Relaxed crystal structures

LaNdMn4GeSi3 (Amm2), relaxed in r2SCAN:
{"group": "Amm2", "cell": {"a": 5.906, "b": 5.904, "c": 10.57}, "sites": [["La", "2a", 0, 0, 0], ["Nd", "2b", 0.5, 0, 0.499], ["Mn", "8f", 0.2564, 0.2532, 0.248], ["Ge", "2a", 0, 0, 0.3803], ["Si", "2b", 0.5, 0, 0.8833], ["Si", "2a", 0, 0, 0.6211], ["Si", "2b", 0.5, 0, 0.116]]}

ThMn2GeSi (I4mm), relaxed in r2SCAN:
{"group": "I4mm", "cell": {"a": 4.091, "c": 10.9}, "sites": [["Th", "2a", 0, 0, 0], ["Mn", "4b", 0, 0.5, 0.2453], ["Ge", "2a", 0, 0, 0.3829], ["Si", "2a", 0, 0, 0.6167]]}

Sm2Mn2AlGe2Si (Amm2), relaxed in r2SCAN:
{"group": "Amm2", "cell": {"a": 4.16, "b": 4.134, "c": 18.168}, "sites": [["Sm", "2a", 0, 0, 0.1036], ["Sm", "2b", 0.5, 0, 0.9053], ["Mn", "2a", 0, 0, 0.7534], ["Mn", "2b", 0.5, 0, 0.255], ["Al", "2a", 0, 0, 0.4723], ["Si", "2b", 0.5, 0, 0.5381], ["Ge", "2a", 0, 0, 0.3359], ["Ge", "2b", 0.5, 0, 0.674]]}

SmYMn2AlGe2Si (Amm2), relaxed in r2SCAN:
{"group": "Amm2", "cell": {"a": 4.14, "b": 4.096, "c": 18.14}, "sites": [["Y", "2a", 0, 0, 0.1036], ["Sm", "2b", 0.5, 0, 0.9058], ["Mn", "2a", 0, 0, 0.753], ["Mn", "2b", 0.5, 0, 0.2548], ["Al", "2a", 0, 0, 0.4731], ["Si", "2b", 0.5, 0, 0.5389], ["Ge", "2a", 0, 0, 0.3363], ["Ge", "2b", 0.5, 0, 0.6735]]}

Nd2Mn2AlGeSi2 (Amm2), relaxed in r2SCAN:
{"group": "Amm2", "cell": {"a": 4.164, "b": 4.161, "c": 18.03}, "sites": [["Nd", "2a", 0, 0, 0.101], ["Nd", "2b", 0.5, 0, 0.8936], ["Mn", "2a", 0, 0, 0.747], ["Mn", "2b", 0.5, 0, 0.2479], ["Al", "2a", 0, 0, 0.4628], ["Ge", "2b", 0.5, 0, 0.5338], ["Si", "2a", 0, 0, 0.3253], ["Si", "2b", 0.5, 0, 0.6727]]}
